Relaxed structures from a DFT study of the aqueous equilibrium [La(OH)2(H2O)6]⁺ ⇌ [La(OH)3(H2O)5] + H⁺

They can include metastable forms and fragments. Learned potentials proposed many of the starting structures.

A dissolved species (14 H, 1 La and 8 O atoms, charge +1, singlet), relaxed in B3LYP-D4 in a continuum of water:
23
pbc="F F F"
La 0.14 -0.166 -0.118
O -1.593 0.103 -2.283
O 0.68 -2.254 -1.648
O 1.292 1.613 1.68
O 0.389 1.687 -1.62
O -0.109 -0.474 2.369
O 2.68 -0.788 0.152
O -1.884 -1.727 0.872
O -1.865 1.436 0.608
H -0.973 0.882 -2.344
H -1.374 -0.466 -3.036
H 1.602 -2.38 -1.921
H 0.158 -2.333 -2.462
H 0.795 2.442 1.754
H 0.797 0.948 2.244
H 0.364 2.625 -1.387
H 0.467 -1.142 2.77
H 3.233 -0.118 0.585
H 3.167 -1.046 -0.647
H -2.76 -1.313 0.844
H -1.441 -1.371 1.694
H -1.756 2.358 0.326
H -2.01 1.481 1.566

A dissolved species (12 H, 1 La and 7 O atoms, charge +1, singlet), relaxed in B3LYP-D4 in a continuum of water:
20
pbc="F F F"
La 0.594 0.294 -0.105
O 0.387 2.192 1.398
O 1.064 -2.334 -0.492
O -0.705 -0.276 -2.341
O -0.843 2.558 -0.849
O 2.654 0.698 -1.048
O -1.804 -0.636 0.735
O 1.138 -0.868 2.197
H -0.016 2.113 2.273
H -2.587 -0.39 0.217
H -1.803 2.425 -0.843
H 3.516 0.776 -1.47
H 0.314 -2.933 -0.351
H -1.509 0.229 -2.541
H 1.019 -1.828 2.277
H -0.577 2.698 0.108
H -0.955 -1.207 -2.454
H 0.763 -0.492 3.009
H 1.4 -2.558 -1.374
H -2.049 -0.46 1.657

A dissolved species (10 H, 1 La and 6 O atoms, charge +1, singlet), relaxed in B3LYP-D4 in a continuum of water:
17
pbc="F F F"
La 0.176 -0.459 -0.553
O 1.97 -0.917 -1.977
O 0.73 -0.092 2.049
O -0.258 -2.751 0.682
O -1.633 1.307 0.362
O -1.626 -0.905 -1.981
O 1.207 1.985 -0.767
H 2.17 2.065 -0.85
H -0.237 -2.744 1.652
H 1.245 0.707 2.248
H 2.445 -0.477 -2.695
H -2.196 1.731 -0.305
H -2.562 -0.842 -1.748
H 0.948 2.661 -0.122
H -1.294 2.037 0.904
H -0.029 -0.056 2.653
H -1.057 -3.249 0.446

A dissolved species (8 H, 1 La and 5 O atoms, charge +1, singlet), relaxed in B3LYP-D4 in a continuum of water:
14
pbc="F F F"
La -0.001 -0.596 -0.141
O -0.942 1.78 -0.884
O -2.151 -0.556 1.368
O 2.138 0.794 -0.839
O -0.472 -2.132 -1.827
O 1.256 -1.599 1.538
H 1.685 -1.249 2.33
H -2.847 0.088 1.162
H 2.061 1.761 -0.829
H -0.14 -3.041 -1.842
H -0.892 2.525 -0.264
H 2.967 0.599 -0.373
H -2.034 -0.506 2.331
H -0.629 2.133 -1.731

A dissolved species (14 H, 1 La and 8 O atoms, charge +1, singlet), relaxed in B3LYP-D4 in a continuum of water:
23
pbc="F F F"
La 0.089 0.083 0.188
O 1.617 -1.55 -1.578
O -1.751 0.079 1.776
O 0.259 2.649 0.81
O 0.226 0.563 -2.173
O -2.438 1.516 -0.27
O 0.862 -2.035 1.606
O -1.536 -1.799 -0.755
O 2.564 0.622 0.963
H 2.566 -1.354 -1.572
H 1.195 -0.819 -2.117
H -1.606 0.486 2.643
H -0.563 3.095 0.55
H 0.969 3.159 0.389
H -0.519 0.661 -2.781
H -2.43 1.035 0.612
H -3.043 1.012 -0.834
H 0.143 -2.491 2.071
H 1.314 -2.728 1.098
H -1.691 -1.758 -1.712
H -2.42 -1.807 -0.356
H 2.957 1.442 0.623
H 3.237 -0.062 0.818

A dissolved species (16 H, 1 La and 9 O atoms, charge +1, singlet), relaxed in B3LYP-D4 in a continuum of water:
26
pbc="F F F"
La -0.078 -0.017 -0.058
O 0.652 -2.231 -1.59
O 2.234 -0.522 0.769
O -0.32 0.918 2.428
O 0.34 -2.108 1.664
O 1.89 1.986 0.144
O -2.657 -0.51 0.773
O -1.723 -1.187 -1.558
O 0.795 0.858 -2.411
O -1.354 2.273 -0.429
H 2.839 -0.99 0.175
H -0.801 1.757 2.507
H -2.036 -0.728 -2.35
H 1.787 2.551 0.925
H -2.625 -0.904 -0.147
H -1.113 2.781 -1.22
H 1.249 -1.706 1.565
H 1.493 1.504 -2.215
H 0.697 -3.043 -1.062
H -2.321 2.194 -0.465
H 1.218 0.187 -2.97
H 2.306 1.136 0.476
H 0.526 1.072 2.878
H -0.321 -2.085 -1.783
H 0.069 -1.925 2.576
H -2.747 -1.258 1.381

A dissolved species (14 H, 1 La and 8 O atoms, charge +1, singlet), relaxed in B3LYP-D4 in a continuum of water:
23
pbc="F F F"
La 0.143 0.226 -0.084
O 1.383 -1.814 -1.479
O 2.238 0.379 1.076
O 0.212 1.084 2.574
O 0.054 -1.952 1.437
O -2.522 -0.164 0.452
O -1.198 -1.464 -1.408
O 0.918 1.156 -2.427
O -0.682 2.725 -0.263
H 2.865 -0.34 1.233
H 0.159 2.043 2.706
H -1.504 -1.169 -2.279
H -2.33 -0.836 -0.263
H -1.174 2.973 -1.062
H -0.039 -1.783 2.388
H 1.204 2.082 -2.476
H 1.691 -2.531 -0.905
H -1.217 3.053 0.478
H 1.61 0.649 -2.881
H 1.16 0.897 2.323
H 0.401 -1.972 -1.61
H -0.666 -2.564 1.217
H -2.708 -0.677 1.254

A dissolved species (10 H, 1 La and 6 O atoms, charge +1, singlet), relaxed in B3LYP-D4 in a continuum of water:
17
pbc="F F F"
La -0.056 0.169 -0.134
O 1.584 -0.759 1.74
O -2.562 1.043 -0.485
O -0.591 -1.508 -1.678
O 2.348 -0.158 -1.253
O 0.425 2.394 -0.708
O -1.376 -0.188 2.144
H -0.418 -1.502 -2.63
H 0.7 2.677 -1.591
H 1.226 -1.279 2.476
H 2.716 -1.055 -1.241
H -2.34 -0.093 2.092
H -3.213 0.368 -0.738
H 3.058 0.411 -0.915
H -2.643 1.733 -1.163
H -1.227 -1.005 2.646
H 2.367 -1.247 1.438

A dissolved species (16 H, 1 La and 9 O atoms, charge +1, singlet), relaxed in B3LYP-D4 in a continuum of water:
26
pbc="F F F"
La -0.004 -0.036 -0.069
O 0.746 -2.28 -1.551
O 2.304 -0.497 0.795
O -0.288 0.886 2.426
O 0.43 -2.097 1.693
O 1.864 2.005 0.209
O -2.579 -0.574 0.762
O -1.633 -1.243 -1.565
O 0.846 0.756 -2.449
O -1.356 2.233 -0.328
H 2.93 -0.947 0.209
H -0.734 1.747 2.471
H -1.951 -0.809 -2.37
H 1.705 2.545 0.998
H -2.543 -0.972 -0.156
H -0.976 2.905 -0.915
H 1.331 -1.677 1.592
H 0.334 0.437 -3.209
H 0.782 -3.071 -0.993
H -2.278 2.136 -0.615
H 0.936 1.712 -2.585
H 2.322 1.176 0.536
H 0.549 1.013 2.9
H -0.225 -2.136 -1.758
H 0.144 -1.891 2.596
H -2.655 -1.322 1.374

A dissolved species (10 H, 1 La and 6 O atoms, charge +1, singlet), relaxed in B3LYP-D4 in a continuum of water:
17
pbc="F F F"
La -0.615 0.279 -0.281
O 1.152 0.664 1.715
O -1.788 -0.997 1.727
O 1.316 1.151 -1.85
O 1.152 -1.767 -0.29
O -1.448 2.427 -0.165
O -1.798 -0.798 -1.937
H 1.525 2.097 -1.798
H 1.633 -1.949 0.532
H -2.237 -1.289 -2.64
H -1.248 -1.146 2.52
H 2.018 0.231 1.655
H -1.825 3.305 -0.283
H 1.348 1.583 1.957
H 2.173 0.698 -1.801
H 0.829 -2.632 -0.588
H -2.187 -1.859 1.527

A dissolved species (8 H, 1 La and 5 O atoms, charge +1, singlet), relaxed in B3LYP-D4 in a continuum of water:
14
pbc="F F F"
La 0.001 -0.274 0.525
O 1.462 -2.042 0.942
O 1.39 1.821 1.323
O -1.906 -0.048 1.841
O -1.27 -1.644 -1.342
O 0.036 1.311 -1.598
H 1.313 -2.756 1.577
H 0.928 2.674 1.361
H 2.239 2.011 0.894
H -2.258 -0.726 2.435
H -1.976 -1.191 -1.831
H -0.719 -2.064 -2.022
H 0.06 0.905 -2.479
H 0.699 2.02 -1.625

A dissolved species with 12 outer waters (36 H, 1 La and 19 O atoms, charge +1, singlet), relaxed in B3LYP-D4 in a continuum of water:
56
pbc="F F F"
La 1.126 0.5 0.367
O 1.12 2.3 2.048
O 2.339 -1.797 -0.129
O 0.489 0.234 -2.132
O -0.57 2.609 0.042
O 3.204 1.336 -0.507
O -1.278 -0.749 0.392
O 1.201 -1.039 2.48
H 1.934 2.702 2.38
H -1.882 -0.453 -0.329
H -1.52 2.451 0.288
H 3.466 2.245 -0.304
H 1.58 -2.426 -0.116
H -0.218 0.736 -2.597
H 0.992 -1.972 2.325
H -0.108 2.918 0.857
H 0.427 -0.699 -2.457
H 0.885 -0.832 3.399
H 2.732 -1.896 -1.027
H -1.719 -0.476 1.23
O -1.065 -5.482 0.81
H -1.931 -5.719 0.442
H -1.213 -5.445 1.769
O 3.924 0.592 -2.88
H 3.677 0.924 -1.943
H 4.876 0.747 -2.967
O 0.411 -0.347 4.978
H -0.015 0.509 4.714
H -0.311 -0.897 5.317
O -0.062 -3.128 -0.259
H -0.442 -3.944 0.14
H -0.606 -2.37 0.058
O 0.498 -2.404 -2.896
H 0.271 -2.784 -2.017
H 1.479 -2.398 -2.922
O -3.188 2.073 0.574
H -3.074 1.481 1.35
H -3.279 1.454 -0.185
O -0.618 1.881 3.871
H -0.874 2.71 4.299
H 0.101 2.109 3.164
O -2.455 0.351 2.626
H -3.018 -0.094 3.276
H -1.82 0.915 3.143
O -0.684 4.032 -2.264
H -1.34 4.739 -2.169
H -0.612 3.62 -1.366
O -1.524 1.694 -3.324
H -1.615 1.707 -4.288
H -1.286 2.618 -3.047
O 3.261 -1.996 -2.718
H 3.569 -1.054 -2.847
H 4.019 -2.563 -2.92
O -2.996 0.264 -1.528
H -3.71 -0.244 -1.941
H -2.546 0.755 -2.258

A dissolved species with 12 outer waters (36 H, 1 La and 19 O atoms, charge +1, singlet), relaxed in B3LYP-D4 in a continuum of water:
56
pbc="F F F"
La 0.235 1.117 -1.401
O -0.309 3.229 -0.189
O 1.07 -1.354 -1.682
O -1.57 -0.055 -2.886
O -1.15 3.073 -2.708
O 2.254 1.866 -2.446
O -1.539 0.079 0.341
O 1.488 0.773 0.878
H 0.441 3.757 0.119
H -2.447 0.45 0.252
H -2.079 2.75 -2.687
H 2.396 2.746 -2.823
H 0.593 -1.911 -1.024
H -2.406 0.459 -2.819
H 1.902 -0.068 1.179
H -1.001 3.504 -1.829
H -1.796 -0.997 -2.694
H 0.831 0.982 1.58
H 2.033 -1.555 -1.617
H -1.217 0.405 1.215
O 3.796 -1.687 -1.6
H 4.203 -1.977 -2.43
H 4.062 -0.728 -1.481
O -2.127 -2.701 -2.309
H -1.696 -3.284 -2.953
H -1.635 -2.839 -1.47
O -3.605 1.768 -2.482
H -4.442 1.925 -2.943
H -3.816 1.743 -1.516
O -3.843 1.583 0.219
H -3.347 2.252 0.766
H -4.657 1.379 0.702
O -1.271 -0.989 4.201
H -0.788 -1.675 3.68
H -2.207 -1.231 4.126
O 0.182 -2.793 2.674
H 0.371 -3.644 3.098
H 1.066 -2.369 2.515
O -0.728 -2.501 0.069
H -0.432 -2.783 0.964
H -1.101 -1.597 0.21
O 2.497 -1.509 2.073
H 3.128 -2.112 1.594
H 2.98 -1.2 2.855
O -2.153 3.158 1.591
H -2.375 4.057 1.875
H -1.404 3.25 0.884
O 4.347 0.899 -1.271
H 3.536 1.331 -1.721
H 4.271 1.13 -0.333
O 4.188 -3.084 0.688
H 4.101 -2.646 -0.197
H 3.842 -3.981 0.563
O -0.557 1.184 2.688
H -1.208 1.913 2.59
H -0.909 0.511 3.319

A dissolved species with 12 outer waters (36 H, 1 La and 19 O atoms, charge +1, singlet), relaxed in B3LYP-D4 in a continuum of water:
56
pbc="F F F"
La 1.571 0.569 0.064
O 1.053 1.963 2.074
O 2.12 -1.976 -0.651
O 0.728 0.414 -2.509
O 0.746 3.004 -0.772
O 3.753 1.078 -0.408
O -1.029 -0.464 0.169
O 2.165 -0.765 2.243
H 1.465 1.614 2.877
H -1.389 -0.066 -0.664
H -0.235 3.016 -0.66
H 4.675 1.174 -0.669
H 1.303 -2.484 -0.431
H 1.024 1.245 -2.956
H 2.63 -1.619 2.108
H 1.087 3.645 -0.099
H -0.256 0.469 -2.489
H 1.334 -0.948 2.75
H 2.206 -2.024 -1.634
H -1.337 0.116 0.904
O -1.456 1.442 2.063
H -1.921 1.703 2.87
H -0.465 1.707 2.165
O 1.695 4.376 1.385
H 1.456 3.469 1.777
H 1.065 5.003 1.771
O -0.24 -1.018 3.537
H -0.758 -0.328 3.085
H -0.647 -1.876 3.265
O -4.325 -0.653 -2.168
H -4.142 -1.185 -1.356
H -4.388 -1.299 -2.888
O -1.957 2.815 -0.271
H -2.502 3.607 -0.16
H -1.899 2.387 0.621
O 1.57 2.887 -3.35
H 1.272 3.125 -2.438
H 0.974 3.362 -3.948
O -1.161 -3.491 2.733
H -0.877 -3.452 1.789
H -2.127 -3.563 2.701
O -1.97 0.744 -2.087
H -2.84 0.29 -2.208
H -2.14 1.563 -1.568
O -0.271 -3.067 0.154
H -0.623 -2.143 0.134
H -0.759 -3.545 -0.534
O 2.153 -1.742 -3.376
H 1.623 -2.387 -3.868
H 1.551 -0.974 -3.217
O -3.621 -1.886 0.207
H -3.462 -2.841 0.149
H -2.73 -1.493 0.293
O 3.678 -2.937 1.381
H 3.401 -3.844 1.582
H 3.231 -2.716 0.53

A dissolved species with 12 outer waters (36 H, 1 La and 19 O atoms, charge +1, singlet), relaxed in B3LYP-D4 in a continuum of water:
56
pbc="F F F"
La 0.937 -0.046 0.069
O 1.363 2.069 1.283
O 1.491 -2.65 -0.212
O -0.638 -0.525 -1.959
O -0.112 2.405 -0.809
O 2.934 0.166 -1.212
O -1.365 -1.051 1.105
O 1.646 -0.82 2.469
H 2.21 2.267 1.703
H -2.194 -0.611 0.781
H -1.008 2.545 -0.425
H 3.473 0.969 -1.185
H 0.637 -3.105 -0.021
H -0.381 -0.101 -2.812
H 1.993 -1.74 2.516
H 0.506 2.666 -0.074
H -0.83 -1.466 -2.178
H 0.859 -0.764 3.054
H 1.692 -2.885 -1.158
H -1.308 -0.859 2.071
O -0.439 4.334 4.682
H -1.283 4.618 5.07
H -0.07 5.143 4.292
O 0.535 3.196 -3.314
H -0.085 3.87 -3.629
H 0.261 2.999 -2.381
O -1.062 -3.573 0.241
H -1.365 -4.267 0.845
H -1.294 -2.702 0.657
O -0.745 2.286 2.802
H -0.642 3.018 3.449
H 0.121 2.246 2.267
O 2.555 -0.761 -3.653
H 1.773 -0.268 -3.977
H 2.731 -0.374 -2.737
O -0.793 -0.255 3.658
H -1.229 -0.399 4.511
H -0.823 0.725 3.477
O 0.213 0.689 -4.275
H 0.301 1.648 -4.032
H -0.334 0.659 -5.074
O -2.412 2.665 0.719
H -1.87 2.594 1.553
H -2.905 3.496 0.784
O 1.739 -3.233 -2.853
H 2.002 -2.343 -3.209
H 0.763 -3.266 -2.919
O -3.544 0.258 0.166
H -4.345 0.125 0.695
H -3.245 1.178 0.374
O -1.065 -3.209 -2.462
H -1.194 -3.486 -1.524
H -1.855 -3.498 -2.942
O 2.825 -3.284 2.088
H 2.436 -3.202 1.185
H 2.436 -4.09 2.46

A dissolved species with 12 outer waters (34 H, 1 La and 18 O atoms, charge +1, singlet), relaxed in B3LYP-D4 in a continuum of water:
53
pbc="F F F"
La -1.392 0.124 -0.614
O -0.11 0.331 1.728
O -3.198 -1.314 0.659
O 0.653 1.173 -1.771
O -0.002 -2.105 -0.081
O -2.811 1.96 -0.085
O -2.18 -1.002 -2.589
H 0.991 2.054 -1.453
H -0.253 -2.637 0.708
H -3.117 -1.022 -2.831
H -2.895 -1.331 1.594
H 0.831 0.079 1.568
H -3.738 1.88 0.179
H -0.081 1.245 2.111
H 1.424 0.558 -1.759
H -0.193 -2.693 -0.835
H -3.126 -2.252 0.353
O -0.941 -3.641 2.022
H -1.25 -2.89 2.585
H -0.351 -4.175 2.574
O -1.807 -1.299 3.078
H -1.99 -1.012 3.985
H -1.134 -0.671 2.709
O -1.115 -3.308 -2.401
H -1.596 -2.404 -2.56
H -1.385 -3.905 -3.113
O -1.673 4.045 0.97
H -2.167 3.251 0.562
H -2.356 4.598 1.375
O -2.75 -3.941 -0.136
H -2.187 -3.808 -0.931
H -2.113 -4.041 0.602
O 2.517 -0.141 1.075
H 2.596 -0.428 0.133
H 3.07 -0.749 1.586
O 2.566 2.638 1.545
H 2.625 1.669 1.393
H 1.723 2.758 2.035
O 1.547 -2.752 -3.054
H 0.607 -2.968 -2.841
H 2.024 -3.59 -2.957
O 1.535 3.54 -0.849
H 1.975 3.272 -0.005
H 2.246 3.913 -1.416
O 3.475 4.601 -2.562
H 3.578 5.559 -2.45
H 4.364 4.244 -2.407
O 2.64 -0.718 -1.614
H 2.26 -1.496 -2.102
H 3.482 -0.519 -2.049
O 0.026 2.879 2.661
H -0.628 3.379 2.091
H -0.215 3.06 3.581

A dissolved species with 12 outer waters (34 H, 1 La and 18 O atoms, charge +1, singlet), relaxed in B3LYP-D4 in a continuum of water:
53
pbc="F F F"
La 0.016 -0.023 -0.715
O 1.247 0.618 1.526
O -1.137 -1.659 0.883
O 1.83 0.953 -2.285
O 1.963 -1.873 -0.417
O -1.416 1.896 -0.441
O -0.81 -1.474 -2.499
H 2.013 1.9 -2.044
H 2.169 -2.004 0.538
H -0.583 -1.262 -3.416
H -0.777 -1.929 1.758
H 1.906 -0.043 1.827
H -2.353 1.634 -0.524
H 1.672 1.51 1.486
H 2.683 0.461 -2.226
H 1.496 -2.68 -0.75
H -1.753 -2.374 0.587
O 0.385 -3.701 -1.686
H -0.248 -4.162 -1.116
H -0.116 -2.903 -2.041
O -0.513 0.531 3.661
H 0.106 0.677 2.905
H -0.122 1.015 4.403
O -0.016 -2.117 3.37
H -0.361 -2.732 4.034
H -0.244 -1.203 3.681
O 2.015 3.557 -1.557
H 1.063 3.718 -1.776
H 2.036 3.507 -0.575
O 2.447 -1.763 2.269
H 1.648 -2.022 2.79
H 3.218 -2.065 2.771
O -2.943 -3.471 -0.058
H -2.544 -4.27 -0.433
H -3.176 -2.906 -0.838
O 3.931 -0.804 -1.98
H 3.32 -1.282 -1.366
H 4.674 -0.519 -1.428
O -3.344 -1.654 -2.035
H -3.832 -1.877 -2.841
H -2.36 -1.576 -2.305
O -0.658 3.718 -2.18
H -1.108 4.544 -1.95
H -1.009 3.03 -1.527
O -0.785 3.552 1.479
H -1.091 2.918 0.748
H -1.107 4.426 1.211
O -4.062 0.691 -0.762
H -4.671 1.173 -1.341
H -3.842 -0.135 -1.259
O 1.867 3.232 1.22
H 2.372 3.766 1.851
H 0.905 3.456 1.372

A dissolved species with 12 outer waters (34 H, 1 La and 18 O atoms, charge +1, singlet), relaxed in B3LYP-D4 in a continuum of water:
53
pbc="F F F"
La -0.288 0.255 -1.217
O 1.328 1.124 0.669
O -2.097 -0.75 0.339
O 1.959 0.902 -2.454
O 1.038 -1.97 -0.662
O -0.817 2.59 -0.827
O -1.149 -0.159 -3.393
H 1.993 1.868 -2.248
H 1.022 -2.238 0.29
H -0.862 0.117 -4.273
H -1.799 -0.944 1.26
H 1.9 0.559 1.231
H -1.619 2.943 -1.255
H 0.873 1.77 1.248
H 2.678 0.467 -1.947
H 0.603 -2.71 -1.16
H -2.408 -1.6 -0.056
O -0.258 1.204 3.788
H 0.72 1.14 3.903
H -0.384 1.864 3.069
O 1.447 3.538 -1.849
H 0.568 3.249 -1.448
H 1.949 3.916 -1.113
O -0.483 3.015 1.696
H -0.132 3.908 1.823
H -0.682 2.921 0.697
O 3.094 -0.664 1.907
H 3.45 -0.741 0.994
H 2.448 -1.403 1.993
O 3.521 -0.84 -0.875
H 2.701 -1.391 -0.907
H 4.216 -1.378 -1.283
O -2.806 -2.932 -1.173
H -3.118 -2.419 -1.974
H -3.52 -3.549 -0.954
O 1.061 -2.514 2.009
H 0.254 -2.091 2.403
H 1.109 -3.412 2.37
O -0.359 -3.854 -2.012
H -0.211 -4.77 -1.733
H -1.271 -3.631 -1.702
O -1.108 -1.152 2.863
H -0.809 -0.272 3.237
H -1.693 -1.542 3.529
O -3.26 3.498 -2.15
H -3.926 3.768 -1.499
H -3.121 4.29 -2.692
O -3.389 -1.466 -3.33
H -4.094 -0.818 -3.185
H -2.529 -0.921 -3.398
O 2.494 0.953 4.091
H 2.816 0.462 3.303
H 2.949 1.808 4.059

A dissolved species with 12 outer waters (34 H, 1 La and 18 O atoms, charge +1, singlet), relaxed in B3LYP-D4 in a continuum of water:
53
pbc="F F F"
La -0.715 1.272 -1.031
O 0.551 1.78 1.253
O -2.833 1.415 0.468
O 1.461 1.255 -2.457
O -0.005 -1.125 -0.152
O -0.512 3.692 -1.328
O -2.059 0.04 -2.579
H 1.777 2.187 -2.533
H 0.482 -1.302 0.69
H -2.8 -0.493 -2.257
H -2.542 1.35 1.406
H 1.421 1.32 1.342
H -1.227 4.244 -1.676
H 0.725 2.757 1.232
H 2.194 0.719 -2.062
H 0.482 -1.635 -0.849
H -3.455 0.66 0.312
O -0.362 -1.38 -3.977
H -1.061 -0.862 -3.449
H -0.854 -2.04 -4.486
O 1.165 -1.749 2.251
H 0.301 -1.694 2.734
H 1.402 -2.705 2.205
O 3.26 -0.442 -1.307
H 2.689 -1.206 -1.535
H 3.123 -0.281 -0.346
O 1.356 -2.334 -2.158
H 0.742 -2.053 -2.895
H 1.387 -3.302 -2.184
O 0.609 4.457 0.915
H 1.454 4.875 0.695
H 0.162 4.266 0.027
O 1.785 3.973 -2.596
H 2.407 4.375 -1.972
H 0.898 3.958 -2.114
O -1.531 1.202 2.895
H -0.697 1.446 2.417
H -1.621 1.835 3.623
O -2.295 -2.343 0.716
H -1.483 -1.96 0.295
H -2.285 -3.287 0.5
O -4.37 -0.767 -0.09
H -5.133 -0.914 0.489
H -3.692 -1.428 0.197
O -1.366 -1.535 3.269
H -1.793 -1.876 2.453
H -1.472 -0.557 3.211
O 2.786 0.208 1.384
H 2.293 -0.536 1.813
H 3.53 0.413 1.969
O 1.834 -4.424 2.086
H 2.687 -4.558 1.644
H 1.2 -4.916 1.541

A dissolved species with 12 outer waters (40 H, 1 La and 21 O atoms, charge +1, singlet), relaxed in B3LYP-D4 in a continuum of water:
62
pbc="F F F"
La 0.166 0.317 0.056
O 2.383 0.228 1.191
O -0.288 -1.349 2.057
O 1.364 -2.024 -0.834
O -1.88 1.247 1.519
O 1.523 1.087 -1.886
O -1.353 -1.276 -1.683
O -1.438 1.833 -1.444
O 0.809 -0.952 -3.329
O 0.719 2.763 0.859
H 2.273 0.176 2.152
H -0.398 -0.859 2.903
H 0.145 -2.223 2.24
H 2.297 -2.06 -0.508
H 1.402 -1.857 -1.799
H -2.08 2.198 1.336
H -2.697 0.743 1.26
H 2.481 1.088 -1.746
H -1.326 -2.195 -1.356
H -0.716 -1.245 -2.436
H -0.977 2.334 -2.148
H -2.23 1.412 -1.836
H 1.038 -0.905 -4.268
H 1.141 -0.098 -2.886
H 1.697 2.87 0.817
H 0.347 3.515 0.346
O 3.477 2.563 0.815
H 3.143 1.613 0.942
H 3.809 2.597 -0.095
O 3.334 -3.977 2.045
H 3.678 -4.755 1.581
H 3.555 -3.207 1.461
O 0.594 -3.883 2.25
H 1.573 -3.97 2.136
H 0.206 -4.085 1.374
O -4.016 -0.233 0.697
H -3.601 -1.121 0.811
H -4.014 -0.08 -0.273
O -0.853 0.55 3.954
H -1.55 0.38 4.606
H -1.321 0.907 3.159
O -2.64 -2.56 1.251
H -2.212 -3.113 0.572
H -1.872 -2.072 1.629
O -0.38 4.769 -0.716
H 0.042 5.639 -0.66
H -0.056 4.356 -1.556
O 0.483 3.252 -2.796
H 0.679 3.388 -3.733
H 0.998 2.42 -2.49
O -0.599 -3.818 -0.391
H -0.541 -4.581 -0.986
H 0.207 -3.269 -0.575
O -3.586 0.165 -2.043
H -4.135 -0.01 -2.821
H -2.863 -0.511 -2.048
O -2.41 3.915 1.027
H -1.777 4.253 0.356
H -3.284 4.023 0.623
O 3.716 -1.812 0.458
H 3.251 -0.951 0.792
H 4.562 -1.55 0.066

A dissolved species with 12 outer waters (40 H, 1 La and 21 O atoms, charge +1, singlet), relaxed in B3LYP-D4 in a continuum of water:
62
pbc="F F F"
La -0.375 -0.326 -0.298
O 1.39 -0.318 1.411
O -1.353 -2.071 1.444
O 0.88 -2.656 -0.843
O -2.468 0.825 0.749
O 1.103 0.156 -2.266
O -1.944 -2.029 -1.753
O -1.74 0.927 -2.233
O 0.196 -1.96 -3.482
O 0.329 2.164 0.305
H 1.801 -1.147 1.708
H -1.49 -1.683 2.339
H -0.77 -2.851 1.607
H 1.855 -2.651 -0.706
H 0.764 -2.695 -1.813
H -2.627 1.767 0.525
H -3.013 0.626 1.547
H 2.054 0.072 -2.085
H -1.971 -2.914 -1.359
H -1.344 -2.114 -2.53
H -1.186 1.559 -2.737
H -2.645 1.308 -2.187
H 0.443 -2.047 -4.414
H 0.605 -1.096 -3.133
H 1.306 2.188 0.382
H 0.074 2.907 -0.287
O 0.312 -4.168 2.097
H 0.353 -4.863 1.423
H 1.214 -3.763 2.099
O 0.409 0.821 3.539
H 0.081 1.686 3.252
H 0.803 0.395 2.702
O -0.543 4.09 -1.474
H -0.113 4.958 -1.498
H -0.197 3.58 -2.252
O -4.255 2.097 -2.038
H -3.921 2.664 -1.304
H -4.887 1.493 -1.62
O 3.615 -2.536 -0.435
H 3.845 -1.631 -0.776
H 4.191 -3.159 -0.902
O -2.861 3.458 -0.114
H -3.148 4.192 0.448
H -2.059 3.773 -0.593
O -3.925 0.192 2.986
H -4.199 0.972 3.492
H -3.15 -0.177 3.476
O -1.623 -0.865 3.936
H -1.489 -1.366 4.754
H -0.866 -0.214 3.873
O 3.97 -0.022 -1.351
H 4.824 0.269 -1.703
H 3.748 0.605 -0.611
O 0.378 2.362 -3.31
H 0.535 2.37 -4.265
H 0.769 1.479 -2.934
O 3.017 1.488 0.659
H 3.57 1.8 1.389
H 2.436 0.72 1.034
O 2.713 -2.848 2.112
H 3.399 -2.999 2.778
H 3.177 -2.792 1.243

A dissolved species with 12 outer waters (40 H, 1 La and 21 O atoms, charge +1, singlet), relaxed in B3LYP-D4 in a continuum of water:
62
pbc="F F F"
La 0.15 0.027 0.474
O 2.317 -0.478 1.585
O -0.574 -1.835 2.306
O 0.949 -2.441 -0.475
O -1.419 1.168 2.334
O 1.051 0.513 -1.774
O -1.923 -1.214 -0.811
O -1.469 1.897 -0.589
O -0.148 -1.608 -2.818
O 1.266 2.314 1.068
H 2.306 -0.829 2.486
H -0.466 -1.432 3.2
H -0.046 -2.669 2.271
H 1.933 -2.375 -0.514
H 0.629 -2.4 -1.405
H -1.446 2.15 2.223
H -2.345 0.844 2.178
H 2.018 0.421 -1.84
H -2.27 -1.96 -0.282
H -1.471 -1.562 -1.614
H -1.059 2.302 -1.383
H -2.367 1.604 -0.845
H -0.039 -1.757 -3.782
H 0.336 -0.76 -2.568
H 2.243 2.232 0.956
H 0.99 3.14 0.614
O -3.023 -2.484 1.4
H -3.373 -3.315 1.753
H -2.15 -2.337 1.847
O -3.904 0.143 1.809
H -4.067 0.405 0.878
H -3.709 -0.819 1.743
O 0.793 -4.11 1.672
H 0.2 -4.872 1.591
H 0.803 -3.688 0.78
O 0.324 2.875 -2.425
H 0.203 2.957 -3.382
H 0.68 1.924 -2.236
O 0.244 4.519 -0.252
H 0.283 4.069 -1.131
H 0.809 5.303 -0.321
O 3.582 -1.893 -0.139
H 3.155 -1.375 0.639
H 4.227 -2.504 0.245
O -0.369 -0.168 4.468
H -1.012 -0.256 5.188
H -0.786 0.451 3.819
O 4.028 0.316 -1.657
H 4.722 0.246 -2.329
H 4.009 -0.559 -1.196
O -3.894 0.621 -0.964
H -3.292 -0.156 -1.076
H -4.532 0.589 -1.691
O 3.892 1.541 0.934
H 4.084 1.301 0.005
H 3.383 0.743 1.274
O 0.151 -2.051 -5.562
H 0.722 -2.812 -5.755
H -0.691 -2.267 -5.994
O -1.409 3.931 2.007
H -2.306 4.27 1.87
H -0.922 4.172 1.19
